Relaxed surfaces of SiTiS (P4/nmm)

Miller indices refer to the conventional cell with roughly a = 3.4 Å, c = 7.5 Å. A slab's termination, or an adsorbate's site, needn't be the most stable one. Unless it was free, the lattice is the bulk crystal's, which may come from another functional.

A (001) slab with H added as an adsorbate (HS16Si16Ti16), relaxed in r2SCAN with the first 24 atoms held:
49
Lattice="6.8292 0 0 0 6.8292 0 0 0 28.1427" pbc="T T F"
S 2.561 2.561 6.026
S 5.976 2.561 6.026
S 2.561 5.976 6.026
S 5.976 5.976 6.026
Ti 0.854 0.854 6.959
Ti 4.268 0.854 6.959
Ti 0.854 4.268 6.959
Ti 4.268 4.268 6.959
Si 2.561 0.854 8.993
Si 5.976 0.854 8.993
Si 0.854 2.561 8.993
Si 4.268 2.561 8.993
Si 2.561 4.268 8.993
Si 5.976 4.268 8.993
Si 0.854 5.976 8.993
Si 4.268 5.976 8.993
Ti 2.561 2.561 11.056
Ti 5.976 2.561 11.056
Ti 2.561 5.976 11.056
Ti 5.976 5.976 11.056
S 0.854 0.854 11.887
S 4.268 0.854 11.887
S 0.854 4.268 11.887
S 4.268 4.268 11.887
S 2.559 2.558 13.751
S 5.979 2.558 13.751
S 2.558 5.978 13.751
S 5.979 5.978 13.751
Ti 0.854 0.853 14.591
Ti 4.269 0.853 14.579
Ti 0.854 4.268 14.579
Ti 4.269 4.268 14.578
Si 4.269 2.557 16.631
Si 2.559 4.267 16.631
Si 5.979 4.267 16.631
Si 4.269 5.978 16.631
Si 2.561 0.853 16.658
Si 5.976 0.853 16.658
Si 0.854 2.56 16.658
Si 0.854 5.975 16.658
Ti 2.612 2.611 18.66
Ti 5.925 2.611 18.66
Ti 2.612 5.924 18.66
Ti 5.925 5.924 18.66
S 0.855 0.853 19.596
S 4.269 0.853 19.647
S 0.854 4.267 19.647
S 4.269 4.267 19.616
H 0.855 0.853 20.948

A (001) slab with H added as an adsorbate (HS16Si16Ti16), relaxed in r2SCAN with the first 24 atoms held:
49
Lattice="6.8292 0 0 0 6.8292 0 0 0 28.1427" pbc="T T F"
S 2.561 2.561 6.026
S 5.976 2.561 6.026
S 2.561 5.976 6.026
S 5.976 5.976 6.026
Ti 0.854 0.854 6.959
Ti 4.268 0.854 6.959
Ti 0.854 4.268 6.959
Ti 4.268 4.268 6.959
Si 2.561 0.854 8.993
Si 5.976 0.854 8.993
Si 0.854 2.561 8.993
Si 4.268 2.561 8.993
Si 2.561 4.268 8.993
Si 5.976 4.268 8.993
Si 0.854 5.976 8.993
Si 4.268 5.976 8.993
Ti 2.561 2.561 11.056
Ti 5.976 2.561 11.056
Ti 2.561 5.976 11.056
Ti 5.976 5.976 11.056
S 0.854 0.854 11.887
S 4.268 0.854 11.887
S 0.854 4.268 11.887
S 4.268 4.268 11.887
S 5.976 2.561 13.75
S 2.561 5.976 13.75
S 2.561 2.561 13.755
S 5.976 5.976 13.753
Ti 0.855 0.855 14.581
Ti 4.267 0.855 14.581
Ti 0.855 4.267 14.581
Ti 4.267 4.267 14.581
Si 5.976 0.855 16.648
Si 5.976 4.267 16.648
Si 0.855 5.976 16.648
Si 4.267 5.976 16.648
Si 2.561 0.851 16.658
Si 0.851 2.561 16.658
Si 4.271 2.561 16.658
Si 2.561 4.271 16.658
Ti 5.976 2.561 18.716
Ti 2.561 5.976 18.716
Ti 5.976 5.976 18.676
Ti 2.561 2.561 18.76
S 0.825 0.825 19.625
S 4.296 0.825 19.625
S 0.825 4.296 19.625
S 4.296 4.296 19.625
H 2.561 2.561 20.458
